Relaxed surfaces of PbVW12 (I4/mmm)

Miller indices refer to the conventional cell with roughly a = 3.2 Å, c = 92.5 Å. A slab's termination, or an adsorbate's site, needn't be the most stable one. Unless it was free, the lattice is the bulk crystal's, which may come from another functional.

A (001) slab (2 Pb, 2 V and 24 W atoms, net moment 3.7 μB), relaxed in r2SCAN:
28
Lattice="3.171 0 0 0 3.171 0 0 0 58.0258" pbc="T T F"
Pb 0 0 7.313
V 1.586 1.586 9.4
W 0 0 10.803
W 1.586 1.586 12.391
W 0 0 13.973
W 1.586 1.586 15.553
W 0 0 17.138
W 1.586 1.586 18.721
W 0 0 20.306
W 1.586 1.586 21.888
W 0 0 23.472
W 1.586 1.586 25.055
W 0 0 26.638
W 1.586 1.586 28.221
W 0 0 29.805
W 1.586 1.586 31.388
W 0 0 32.971
W 1.586 1.586 34.554
W 0 0 36.138
W 1.586 1.586 37.72
W 0 0 39.305
W 1.586 1.586 40.888
W 0 0 42.473
W 1.586 1.586 44.053
W 0 0 45.635
W 1.586 1.586 47.223
V 0 0 48.626
Pb 1.586 1.586 50.713

A (114) slab (10 Pb, 10 V and 120 W atoms, net moment 15.8 μB), relaxed in r2SCAN with the first 60 atoms held:
140
Lattice="4.4845 0 0 2.2422 46.815 0 0 0 27.8142" pbc="T T F"
Pb 2.242 44.736 11.516
W 4.484 22.189 11.599
Pb 4.484 1.22 11.834
W 2.242 23.766 11.751
W 4.484 25.341 11.903
V 2.242 3.228 12.027
W 2.242 26.918 12.054
W 4.484 4.641 12.163
W 4.484 28.493 12.206
W 2.242 6.221 12.315
W 2.242 30.071 12.358
W 4.484 7.794 12.467
W 4.484 31.645 12.509
W 2.242 9.365 12.618
W 2.242 33.223 12.661
W 4.484 10.943 12.77
W 4.484 34.798 12.813
W 2.242 12.518 12.921
W 2.242 36.376 12.964
W 4.484 14.096 13.073
W 4.484 37.947 13.116
W 2.242 15.67 13.225
W 2.242 39.52 13.267
W 4.484 17.248 13.376
W 4.484 41.1 13.419
W 2.242 18.823 13.528
V 2.242 42.513 13.555
W 4.484 20.4 13.68
Pb 4.484 44.521 13.748
W 2.242 21.975 13.831
W 4.484 23.552 13.983
Pb 2.242 1.005 14.066
W 2.242 25.127 14.135
V 4.484 3.013 14.259
W 4.484 26.704 14.286
W 2.242 4.426 14.395
W 2.242 28.278 14.438
W 4.484 6.006 14.547
W 4.484 29.856 14.59
W 2.242 7.579 14.698
W 2.242 31.43 14.741
W 4.484 9.151 14.85
W 4.484 33.009 14.893
W 2.242 10.728 15.002
W 2.242 34.583 15.045
W 4.484 12.303 15.153
W 4.484 36.161 15.196
W 2.242 13.881 15.305
W 2.242 37.732 15.348
W 4.484 15.456 15.456
W 4.484 39.305 15.499
W 2.242 17.033 15.608
W 2.242 40.885 15.651
W 4.484 18.608 15.76
V 4.484 42.298 15.787
W 2.242 20.185 15.912
Pb 2.242 44.307 15.98
W 4.484 21.76 16.063
W 2.242 23.337 16.215
Pb 4.484 0.79 16.298
Pb 4.484 2.579 6.613
V 2.242 3.981 7.571
W 4.485 5.315 7.783
W 2.242 6.812 7.955
W 4.485 8.343 8.078
W 2.243 9.875 8.235
W 4.485 11.423 8.381
W 2.242 12.98 8.535
W 4.485 14.549 8.687
W 2.242 16.116 8.84
W 4.485 17.686 8.991
W 2.242 19.256 9.144
Pb 2.242 1.645 9.301
W 4.485 20.831 9.296
W 2.242 22.404 9.45
W 4.485 23.978 9.604
V 4.485 3.53 9.714
W 2.242 25.552 9.755
W 2.243 4.933 9.937
W 4.485 27.129 9.908
W 4.485 6.516 10.104
W 2.242 28.704 10.058
W 4.485 30.281 10.21
W 2.242 8.075 10.252
W 4.484 9.637 10.395
W 2.242 31.857 10.36
W 2.242 11.201 10.545
W 4.485 33.436 10.511
W 4.484 12.765 10.69
W 2.242 35.007 10.659
W 2.242 14.334 10.841
W 4.485 36.576 10.812
W 4.485 15.904 10.991
W 2.242 38.134 10.954
W 2.242 17.475 11.142
W 4.485 39.691 11.135
W 4.485 19.047 11.293
W 2.243 41.221 11.288
W 2.242 20.62 11.445
V 4.485 42.664 11.394
V 2.242 2.863 16.42
W 4.484 24.906 16.369
W 4.484 4.305 16.526
W 2.242 26.48 16.521
W 2.242 5.836 16.679
W 4.484 28.051 16.673
W 2.242 29.622 16.823
W 4.485 7.392 16.86
W 2.242 8.951 17.002
W 4.484 31.192 16.973
W 2.242 32.761 17.124
W 4.484 10.519 17.155
W 2.242 12.09 17.303
W 4.485 34.326 17.269
W 2.242 35.889 17.419
W 4.484 13.669 17.454
W 2.242 15.246 17.604
W 4.484 37.452 17.562
W 2.242 39.01 17.71
W 4.485 16.822 17.756
W 2.242 18.397 17.906
W 4.484 40.594 17.877
W 4.485 19.974 18.059
V 2.242 41.997 18.101
W 2.242 21.548 18.211
W 4.485 23.122 18.364
W 2.242 24.696 18.518
Pb 4.484 43.881 18.513
W 4.484 26.27 18.67
W 2.242 27.84 18.823
W 4.484 29.41 18.974
W 2.242 30.977 19.127
W 4.485 32.546 19.279
W 2.242 34.103 19.433
W 4.484 35.652 19.579
W 2.242 37.184 19.737
W 4.484 38.714 19.859
W 2.242 40.211 20.031
V 4.484 41.545 20.243
Pb 2.242 42.947 21.202

A (116) slab (10 Pb, 10 V and 120 W atoms, net moment 16.2 μB), relaxed in r2SCAN with the first 84 atoms held:
140
Lattice="4.4845 0 0 0 47.0827 0 0 0 29.8013" pbc="T T F"
W 0 15.688 11.663
W 2.242 31.679 11.706
Pb 0 0.999 11.808
W 2.242 17.257 11.89
W 0 33.248 11.933
V 2.242 2.996 12.097
W 0 18.822 12.116
W 2.242 34.814 12.159
W 0 4.401 12.3
W 2.242 20.39 12.342
W 0 36.382 12.385
W 2.242 5.972 12.526
W 0 21.956 12.568
W 2.242 37.945 12.611
W 0 7.536 12.752
W 2.242 23.525 12.795
W 0 39.509 12.836
W 2.242 9.099 12.978
W 0 25.091 13.021
W 2.242 41.08 13.063
W 0 10.667 13.204
W 2.242 26.659 13.247
V 0 42.485 13.266
W 2.242 12.233 13.43
W 0 28.224 13.473
Pb 2.242 44.482 13.554
W 0 13.802 13.657
W 2.242 29.793 13.699
W 2.242 15.368 13.883
W 0 31.358 13.925
Pb 2.242 0.679 14.028
W 0 16.936 14.109
W 2.242 32.928 14.152
V 0 2.676 14.316
W 2.242 18.502 14.335
W 0 34.493 14.378
W 2.242 4.081 14.519
W 0 20.07 14.561
W 2.242 36.062 14.604
W 0 5.652 14.746
W 2.242 21.636 14.787
W 0 37.625 14.83
W 2.242 7.216 14.971
W 0 23.204 15.014
W 2.242 39.189 15.056
W 0 8.778 15.197
W 2.242 24.77 15.24
W 0 40.76 15.282
W 2.242 10.347 15.423
W 0 26.338 15.466
V 2.242 42.164 15.485
W 0 11.913 15.649
W 2.242 27.904 15.692
Pb 0 44.161 15.774
W 2.242 13.482 15.876
W 0 29.473 15.919
W 0 15.047 16.102
W 2.242 31.038 16.145
Pb 0 0.359 16.247
W 2.242 16.616 16.328
W 0 32.607 16.371
V 2.242 2.356 16.535
W 0 18.182 16.554
W 2.242 34.173 16.597
W 0 3.76 16.738
W 2.242 19.75 16.781
W 0 35.742 16.824
W 2.242 5.331 16.965
W 0 21.316 17.007
W 2.242 37.304 17.049
W 0 6.895 17.191
W 2.242 22.884 17.233
W 0 38.868 17.275
W 2.242 8.458 17.416
W 0 24.45 17.459
W 2.242 40.439 17.502
W 0 10.026 17.643
W 2.242 26.018 17.685
V 0 41.844 17.704
W 2.242 11.592 17.869
W 0 27.584 17.911
Pb 2.242 43.841 17.993
W 0 13.162 18.095
W 2.242 29.152 18.138
Pb 0 2.622 6.645
V 2.242 3.991 7.662
W 0 5.304 7.946
W 2.242 6.787 8.195
W 0 8.304 8.393
W 2.242 9.821 8.622
W 0 11.357 8.842
W 2.242 12.901 9.068
Pb 2.242 1.611 9.308
W 0 14.46 9.295
W 2.242 16.017 9.524
V 0 3.433 9.777
W 0 17.576 9.752
W 2.242 19.136 9.979
W 2.242 4.81 10.081
W 0 20.701 10.206
W 0 6.38 10.332
W 2.242 22.267 10.432
W 2.242 7.927 10.555
W 0 23.834 10.661
W 0 9.479 10.771
W 2.242 25.403 10.887
W 2.242 11.031 10.995
W 0 26.976 11.115
W 0 12.583 11.214
W 2.242 28.548 11.335
W 2.242 14.14 11.438
W 0 30.114 11.555
W 2.242 14.726 18.246
W 0 30.7 18.363
W 0 16.293 18.466
W 2.242 32.257 18.588
W 2.242 17.864 18.686
W 0 33.809 18.806
W 0 19.437 18.914
W 2.242 35.362 19.03
W 2.242 21.007 19.14
W 0 36.914 19.246
W 0 22.574 19.369
W 2.242 38.46 19.469
W 2.242 24.139 19.596
W 0 40.03 19.72
W 0 25.705 19.822
W 2.242 27.264 20.049
V 2.242 41.407 20.024
W 0 28.824 20.277
W 2.242 30.38 20.506
Pb 0 43.229 20.493
W 0 31.94 20.733
W 2.242 33.483 20.959
W 0 35.019 21.18
W 2.242 36.536 21.408
W 0 38.053 21.606
W 2.242 39.536 21.855
V 0 40.849 22.139
Pb 2.242 42.218 23.156
